Relaxed structures from a DFT study of N on As's site at the As core of the Lomer edge dislocation in GaAs (F-43m)

They can include metastable forms and reference structures, such as a clean host or a free molecule. Learned potentials proposed many of the starting structures, and made any amorphous part.

The defect in the perfect supercell (As287Ga288N, charge -1, net moment 1 μB), relaxed in r2SCAN:
576
Lattice="20.8284 -19.6372 0 20.8284 19.6372 0 0 0 16.0337" pbc="T T T"
Ga 23.135 -16.368 -0.002
As 16.198 -13.917 -0.001
As 23.141 -13.912 -0.001
Ga 18.511 -13.096 -0.002
As 11.572 -10.639 0
As 18.513 -10.639 -0.001
As 25.461 -10.635 -0.001
Ga 13.886 -9.819 0
Ga 20.828 -9.819 -0.001
As 13.886 -7.363 0
As 20.829 -7.363 0
Ga 9.256 -6.547 0
Ga 16.201 -6.544 0
Ga 23.146 -6.546 0
As 9.255 -4.091 0
As 16.202 -4.088 0
As 23.151 -4.091 0
Ga 4.617 -3.275 -0.001
Ga 11.569 -3.27 0
Ga 18.518 -3.27 0.001
Ga 25.47 -3.277 0
As 4.622 -0.819 -0.002
As 11.57 -0.815 0
As 18.516 -0.814 0.001
As 25.465 -0.821 -0.001
Ga 6.937 0.002 -0.001
Ga 13.884 0.007 0
Ga 20.833 0.001 0.001
As 27.777 2.447 -0.001
As 6.941 2.458 -0.001
As 13.884 2.462 -0.001
As 20.83 2.456 0
Ga 9.255 3.282 -0.001
Ga 16.198 3.285 -0.001
Ga 23.147 3.271 0
Ga 30.095 3.26 -0.001
As 23.145 5.726 0
As 30.089 5.718 0
Ga 25.46 6.542 0.001
Ga 32.401 6.541 0
Ga 18.512 6.553 -0.001
As 25.458 8.997 0
Ga 20.825 9.82 0
Ga 27.773 9.814 0
As 27.771 12.27 0
Ga 16.179 13.104 0.006
Ga 23.136 13.09 -0.002
As 33.55 -4.088 1.907
Ga 19.665 -16.369 2.003
As 19.669 -13.912 2.003
As 26.613 -13.909 2.003
Ga 15.042 -13.096 2.003
Ga 21.983 -13.092 2.003
As 15.043 -10.639 2.003
As 21.986 -10.637 2.003
As 28.93 -10.633 2.003
Ga 10.415 -9.822 2.005
Ga 17.357 -9.818 2.004
Ga 24.302 -9.817 2.002
Ga 31.243 -9.804 2.002
As 10.414 -7.365 2.005
As 17.358 -7.362 2.004
As 24.306 -7.362 2.003
As 31.25 -7.354 1.995
Ga 12.728 -6.545 2.004
Ga 19.674 -6.543 2.005
Ga 26.624 -6.544 2
Ga 33.572 -6.531 1.994
As 5.779 -4.092 2.003
As 12.728 -4.089 2.005
As 19.677 -4.088 2.005
As 26.658 -4.092 1.987
Ga 8.094 -3.272 2.004
Ga 15.043 -3.269 2.005
Ga 21.995 -3.273 2.005
Ga 28.997 -3.282 1.965
Ga 35.861 -3.293 1.994
As 1.146 -0.822 2.001
As 8.096 -0.817 2.003
As 15.042 -0.813 2.004
As 21.992 -0.818 2.005
As 28.945 -0.831 1.993
As 35.863 -0.83 1.994
Ga 31.274 -0.063 1.964
Ga 3.461 -0.003 2.002
Ga 10.411 0.005 2.003
Ga 17.358 0.006 2.005
Ga 24.309 -0.004 2.004
Ga 38.171 -0.008 2.002
As 31.257 2.412 1.987
As 38.181 2.449 2.003
As 3.466 2.452 2.003
As 10.412 2.46 2.002
As 17.355 2.462 2.003
As 24.305 2.452 2.005
Ga 5.781 3.274 2.003
Ga 12.726 3.285 2.003
Ga 19.672 3.276 2.004
Ga 26.622 3.265 2.004
Ga 33.558 3.262 2.001
As 12.726 5.74 2.001
As 19.67 5.731 2.003
As 26.618 5.721 2.005
As 33.558 5.72 2.003
Ga 21.986 6.546 2.004
Ga 28.934 6.536 2.005
Ga 8.099 6.552 2.003
Ga 15.035 6.576 1.995
As 15.028 9.036 1.983
As 21.984 9 2.004
As 28.93 8.993 2.005
Ga 17.35 9.827 2.002
Ga 24.299 9.816 2.005
As 17.35 12.278 2.001
As 24.296 12.272 2.003
Ga 19.661 13.094 2.001
Ga 26.611 13.089 2.004
As 19.632 15.547 1.983
Ga 21.955 16.36 1.996
As 20.825 -17.184 4.008
Ga 23.138 -16.366 4.007
As 16.2 -13.912 4.008
As 23.141 -13.91 4.008
Ga 18.514 -13.092 4.008
Ga 25.455 -13.091 4.008
As 11.572 -10.642 4.008
As 18.515 -10.636 4.008
As 25.457 -10.636 4.008
Ga 13.886 -9.82 4.008
Ga 20.83 -9.817 4.008
Ga 27.773 -9.817 4.007
As 13.886 -7.364 4.008
As 20.833 -7.361 4.008
As 27.776 -7.364 4.006
Ga 9.254 -6.547 4.009
Ga 16.201 -6.543 4.008
Ga 23.15 -6.544 4.007
Ga 30.095 -6.549 4.001
As 9.252 -4.091 4.009
As 16.202 -4.087 4.009
As 23.164 -4.09 4.004
As 30.101 -4.096 4
As 37.019 -4.091 4.006
Ga 4.615 -3.276 4.006
Ga 11.568 -3.27 4.008
Ga 18.519 -3.268 4.01
Ga 25.49 -3.279 3.996
Ga 32.417 -3.286 3.961
As 4.622 -0.82 4.007
As 11.569 -0.815 4.008
As 18.516 -0.813 4.009
As 25.471 -0.824 4.006
As 32.409 -0.833 4
As 39.336 -0.821 4.006
Ga 6.936 0 4.008
Ga 13.884 0.007 4.008
Ga 20.834 0.001 4.009
Ga 27.79 -0.013 4.002
Ga 34.72 -0.01 4.001
Ga 41.648 -0.003 4.007
As 27.782 2.443 4.006
As 34.716 2.448 4.006
As 6.939 2.455 4.008
As 13.883 2.462 4.007
As 20.83 2.456 4.009
Ga 30.102 3.244 3.996
Ga 9.254 3.276 4.008
Ga 16.197 3.287 4.006
Ga 23.147 3.27 4.009
Ga 37.027 3.269 4.007
As 9.255 5.731 4.008
As 16.193 5.744 4.001
As 23.144 5.726 4.009
As 30.093 5.706 4.004
Ga 25.46 6.54 4.009
Ga 32.402 6.538 4.007
Ga 11.569 6.554 4.007
Ga 18.511 6.552 4.007
As 11.57 9.007 4.006
As 18.51 9.005 4.006
As 25.457 8.996 4.009
Ga 13.884 9.83 4.005
Ga 20.825 9.821 4.007
Ga 27.772 9.813 4.01
As 13.882 12.28 4.006
As 20.823 12.275 4.005
As 27.769 12.269 4.008
Ga 16.196 13.093 4.008
Ga 23.137 13.091 4.007
As 23.127 15.545 4.002
Ga 18.503 16.36 4.005
Ga 19.668 -16.366 6.013
As 19.671 -13.91 6.013
As 26.612 -13.909 6.012
Ga 15.043 -13.094 6.012
Ga 21.985 -13.091 6.013
As 15.043 -10.638 6.012
As 21.987 -10.636 6.013
As 28.928 -10.635 6.013
Ga 17.358 -9.818 6.012
Ga 24.302 -9.817 6.013
As 10.414 -7.366 6.012
As 17.359 -7.362 6.012
As 24.306 -7.363 6.013
As 31.244 -7.362 6.012
Ga 12.727 -6.545 6.013
Ga 19.675 -6.543 6.012
Ga 26.624 -6.547 6.013
Ga 33.559 -6.539 6.013
As 5.774 -4.093 6.013
As 12.728 -4.089 6.012
As 19.683 -4.087 6.012
As 26.632 -4.093 6.013
As 33.552 -4.089 6.015
Ga 8.091 -3.274 6.013
Ga 15.043 -3.268 6.013
Ga 22.005 -3.274 6.012
Ga 28.951 -3.281 6.013
Ga 35.865 -3.279 6.013
As 1.15 -0.82 6.012
As 8.095 -0.818 6.013
As 15.042 -0.812 6.012
As 21.995 -0.818 6.012
As 28.94 -0.827 6.013
As 35.87 -0.823 6.012
Ga 3.464 -0.002 6.012
Ga 10.41 0.003 6.012
Ga 17.357 0.01 6.013
Ga 24.314 -0.007 6.013
Ga 31.257 -0.019 6.013
Ga 38.182 -0.004 6.013
As 24.307 2.449 6.012
As 31.251 2.438 6.013
As 3.467 2.454 6.012
As 10.411 2.457 6.012
As 17.354 2.466 6.013
As 38.184 2.452 6.013
Ga 5.782 3.273 6.012
Ga 12.725 3.28 6.012
Ga 19.671 3.277 6.013
Ga 26.626 3.262 6.013
Ga 33.562 3.263 6.012
As 12.726 5.734 6.012
As 19.669 5.731 6.012
As 26.619 5.718 6.012
As 33.559 5.721 6.013
Ga 8.098 6.549 6.012
Ga 21.985 6.546 6.013
Ga 28.938 6.527 6.013
Ga 15.04 6.556 6.012
As 15.038 9.009 6.012
As 21.983 9.001 6.013
As 28.932 8.988 6.012
Ga 10.415 9.823 6.012
Ga 17.354 9.822 6.012
Ga 24.298 9.817 6.013
Ga 31.243 9.814 6.013
As 17.354 12.275 6.012
As 24.295 12.272 6.013
Ga 19.666 13.092 6.012
Ga 26.61 13.089 6.013
As 19.662 15.546 6.012
Ga 21.975 16.361 6.012
As 20.825 -17.184 8.017
Ga 23.139 -16.365 8.017
As 16.2 -13.912 8.017
As 23.141 -13.91 8.017
Ga 18.513 -13.092 8.017
Ga 25.456 -13.09 8.017
As 11.572 -10.642 8.017
As 18.515 -10.636 8.017
As 25.458 -10.636 8.017
Ga 13.886 -9.82 8.017
Ga 20.829 -9.817 8.017
Ga 27.773 -9.816 8.018
As 13.886 -7.364 8.016
As 20.832 -7.361 8.017
As 27.777 -7.363 8.019
Ga 9.255 -6.547 8.016
Ga 16.201 -6.543 8.017
Ga 23.149 -6.544 8.018
Ga 30.096 -6.549 8.024
As 9.253 -4.091 8.016
As 16.203 -4.087 8.016
As 23.162 -4.09 8.02
As 30.101 -4.096 8.027
As 37.02 -4.091 8.02
Ga 4.614 -3.276 8.019
Ga 11.568 -3.271 8.016
Ga 18.52 -3.269 8.015
Ga 25.487 -3.278 8.029
As 4.621 -0.82 8.018
As 11.569 -0.815 8.017
As 18.517 -0.813 8.016
As 25.47 -0.823 8.02
As 32.409 -0.833 8.026
As 39.336 -0.821 8.018
Ga 6.936 0 8.017
Ga 13.884 0.007 8.017
Ga 20.835 0.001 8.016
Ga 27.789 -0.013 8.024
Ga 34.72 -0.01 8.024
Ga 41.648 -0.003 8.018
As 27.781 2.443 8.02
As 34.716 2.447 8.018
As 6.939 2.455 8.017
As 13.883 2.462 8.018
As 20.831 2.456 8.016
Ga 30.102 3.245 8.03
Ga 9.253 3.276 8.017
Ga 16.196 3.288 8.019
Ga 23.148 3.27 8.016
Ga 37.027 3.269 8.018
As 9.255 5.731 8.017
As 16.192 5.744 8.023
As 23.145 5.725 8.016
As 30.093 5.707 8.02
Ga 25.461 6.54 8.016
Ga 32.402 6.538 8.018
Ga 11.569 6.554 8.018
Ga 18.511 6.552 8.017
As 11.57 9.007 8.018
As 18.509 9.005 8.019
As 25.458 8.996 8.016
Ga 13.884 9.83 8.021
Ga 20.824 9.821 8.018
Ga 27.774 9.812 8.015
As 13.882 12.281 8.02
As 20.822 12.275 8.019
As 27.77 12.269 8.016
Ga 16.197 13.093 8.017
Ga 23.136 13.091 8.017
As 23.124 15.546 8.024
Ga 18.503 16.36 8.021
Ga 32.416 -3.285 8.067
Ga 19.665 -16.369 10.021
As 19.669 -13.912 10.021
As 26.613 -13.908 10.022
Ga 15.042 -13.096 10.023
Ga 21.983 -13.092 10.021
As 15.043 -10.639 10.021
As 21.986 -10.636 10.021
As 28.93 -10.632 10.022
Ga 10.415 -9.822 10.02
Ga 17.357 -9.818 10.022
Ga 24.302 -9.817 10.022
Ga 31.243 -9.803 10.022
As 10.414 -7.366 10.02
As 17.359 -7.362 10.021
As 24.306 -7.362 10.022
As 31.249 -7.354 10.031
Ga 12.728 -6.545 10.02
Ga 19.674 -6.543 10.021
Ga 26.623 -6.544 10.026
Ga 33.571 -6.531 10.032
As 5.779 -4.093 10.021
As 12.728 -4.089 10.02
As 19.677 -4.088 10.02
As 26.656 -4.091 10.037
Ga 8.094 -3.273 10.021
Ga 15.043 -3.269 10.02
Ga 21.995 -3.273 10.021
Ga 35.861 -3.293 10.032
As 1.145 -0.822 10.024
As 8.096 -0.817 10.021
As 15.043 -0.813 10.021
As 21.992 -0.818 10.021
As 28.945 -0.831 10.032
As 35.863 -0.83 10.031
Ga 3.461 -0.003 10.023
Ga 10.411 0.005 10.021
Ga 17.358 0.006 10.02
Ga 24.31 -0.004 10.023
Ga 38.171 -0.008 10.022
As 31.257 2.412 10.037
As 38.181 2.449 10.022
As 3.466 2.453 10.022
As 10.412 2.46 10.022
As 17.355 2.462 10.021
As 24.305 2.452 10.021
Ga 5.781 3.274 10.022
Ga 12.726 3.284 10.022
Ga 19.672 3.276 10.02
Ga 26.622 3.265 10.022
Ga 33.558 3.261 10.025
As 12.726 5.74 10.024
As 19.67 5.731 10.021
As 26.618 5.721 10.021
As 33.558 5.719 10.022
Ga 21.986 6.545 10.02
Ga 28.934 6.536 10.02
Ga 8.099 6.552 10.022
Ga 15.035 6.577 10.03
As 15.027 9.039 10.044
As 21.984 9 10.02
As 28.93 8.993 10.02
Ga 17.35 9.827 10.024
Ga 24.299 9.816 10.02
As 17.349 12.278 10.025
As 24.296 12.271 10.021
Ga 19.66 13.094 10.024
Ga 26.611 13.088 10.02
As 19.63 15.547 10.044
Ga 21.953 16.36 10.031
As 33.55 -4.088 10.118
Ga 28.995 -3.284 10.062
Ga 31.274 -0.063 10.061
As 20.818 -17.19 12.027
Ga 23.133 -16.368 12.026
As 16.199 -13.916 12.026
As 23.14 -13.912 12.026
Ga 18.511 -13.095 12.026
Ga 25.455 -13.089 12.026
As 11.572 -10.64 12.025
As 18.514 -10.639 12.026
As 25.459 -10.635 12.026
Ga 13.886 -9.82 12.025
Ga 20.828 -9.819 12.026
Ga 27.776 -9.813 12.028
As 13.886 -7.363 12.025
As 20.831 -7.363 12.025
As 27.778 -7.361 12.028
Ga 9.256 -6.546 12.025
Ga 16.2 -6.544 12.025
Ga 23.147 -6.545 12.025
Ga 30.09 -6.533 12.043
As 9.254 -4.091 12.025
As 16.201 -4.088 12.024
As 23.152 -4.091 12.025
Ga 4.618 -3.275 12.026
Ga 11.569 -3.27 12.025
Ga 18.517 -3.269 12.024
Ga 25.472 -3.278 12.026
As 4.623 -0.819 12.026
As 11.57 -0.815 12.025
As 18.515 -0.814 12.025
As 25.466 -0.822 12.027
As 39.321 -0.828 12.029
Ga 6.938 0.003 12.025
Ga 13.884 0.006 12.025
Ga 20.832 0.001 12.024
Ga 27.785 -0.01 12.034
Ga 34.704 -0.012 12.043
Ga 41.637 -0.009 12.028
As 27.777 2.447 12.026
As 34.713 2.445 12.027
As 6.941 2.458 12.026
As 13.884 2.462 12.025
As 20.83 2.456 12.024
Ga 9.255 3.283 12.026
Ga 16.198 3.284 12.026
Ga 23.146 3.271 12.025
Ga 30.094 3.259 12.025
Ga 37.023 3.263 12.029
As 9.259 5.739 12.027
As 16.196 5.74 12.027
As 23.144 5.726 12.024
As 30.089 5.717 12.025
Ga 25.46 6.542 12.024
Ga 32.401 6.54 12.025
Ga 11.572 6.566 12.028
Ga 18.513 6.553 12.026
As 11.572 9.023 12.029
As 18.512 9.006 12.026
As 25.458 8.997 12.024
Ga 20.826 9.82 12.025
Ga 27.772 9.814 12.024
As 20.823 12.274 12.026
As 27.77 12.27 12.024
Ga 16.179 13.105 12.02
Ga 23.136 13.089 12.026
As 23.131 15.544 12.027
As 30.186 -4.09 12.074
As 36.932 -4.088 12.083
As 32.431 -0.914 12.075
Ga 13.866 9.89 12.056
As 13.85 12.362 12.083
Ga 18.44 16.357 12.056
Ga 32.593 -3.409 12.348
Ga 19.649 -16.385 14.03
As 19.663 -13.924 14.029
As 26.621 -13.899 14.029
Ga 15.042 -13.095 14.029
Ga 21.977 -13.098 14.03
As 15.043 -10.638 14.029
As 21.983 -10.641 14.029
As 28.954 -10.603 14.029
Ga 10.415 -9.821 14.029
Ga 17.357 -9.819 14.029
Ga 24.299 -9.82 14.03
Ga 31.277 -9.75 14.03
As 10.414 -7.365 14.029
As 17.358 -7.363 14.029
As 24.302 -7.365 14.03
As 31.309 -7.278 14.029
Ga 12.728 -6.544 14.029
Ga 19.673 -6.544 14.029
Ga 26.618 -6.546 14.03
Ga 33.554 -6.15 14.031
As 5.78 -4.093 14.03
As 12.728 -4.089 14.029
As 19.675 -4.089 14.029
As 26.626 -4.093 14.03
N 33.558 -4.095 14.034
Ga 35.496 -3.408 14.032
Ga 8.095 -3.272 14.03
Ga 15.043 -3.269 14.029
Ga 21.993 -3.273 14.029
Ga 28.949 -3.294 14.029
As 35.811 -0.914 14.029
As 1.147 -0.821 14.029
As 8.097 -0.817 14.029
As 15.043 -0.814 14.029
As 21.989 -0.818 14.029
As 28.945 -0.832 14.03
Ga 38.13 -0.056 14.03
Ga 3.462 0 14.029
Ga 10.412 0.005 14.029
Ga 17.358 0.006 14.03
Ga 24.306 -0.004 14.029
Ga 31.268 -0.015 14.03
As 31.248 2.442 14.029
As 38.162 2.417 14.029
As 3.469 2.456 14.029
As 10.413 2.46 14.029
As 17.356 2.462 14.03
As 24.303 2.452 14.029
Ga 5.784 3.281 14.029
Ga 12.727 3.284 14.029
Ga 19.673 3.276 14.03
Ga 26.62 3.267 14.029
Ga 33.558 3.266 14.029
As 12.727 5.739 14.029
As 19.671 5.73 14.029
As 26.617 5.723 14.029
As 33.557 5.723 14.029
Ga 21.987 6.546 14.03
Ga 28.933 6.538 14.029
Ga 8.108 6.574 14.029
Ga 15.038 6.567 14.029
As 15.037 9.024 14.03
As 21.985 9 14.03
As 28.93 8.995 14.029
Ga 17.353 9.834 14.028
Ga 24.3 9.816 14.03
As 17.342 12.284 14.029
As 24.298 12.271 14.029
Ga 19.655 13.089 14.029
Ga 26.612 13.089 14.029
As 19.648 15.543 14.03
Ga 21.965 16.361 14.029
Ga 32.59 -3.41 15.716
As 20.82 -17.19 16.032
Ga 25.456 -13.089 16.032
Ga 27.776 -9.812 16.03
As 27.78 -7.361 16.031
Ga 30.093 -6.534 16.017
As 30.186 -4.09 15.985
As 36.935 -4.089 15.977
As 32.431 -0.917 15.985
As 39.323 -0.828 16.03
Ga 27.784 -0.01 16.026
Ga 34.704 -0.012 16.015
Ga 41.638 -0.009 16.031
As 34.712 2.444 16.032
Ga 37.023 3.263 16.03
As 9.258 5.738 16.032
As 16.196 5.741 16.031
Ga 11.571 6.566 16.031
As 11.573 9.022 16.03
As 18.51 9.006 16.032
Ga 13.868 9.889 16.006
As 20.822 12.274 16.032
As 13.85 12.361 15.976
As 23.13 15.545 16.032
Ga 18.442 16.357 16.005
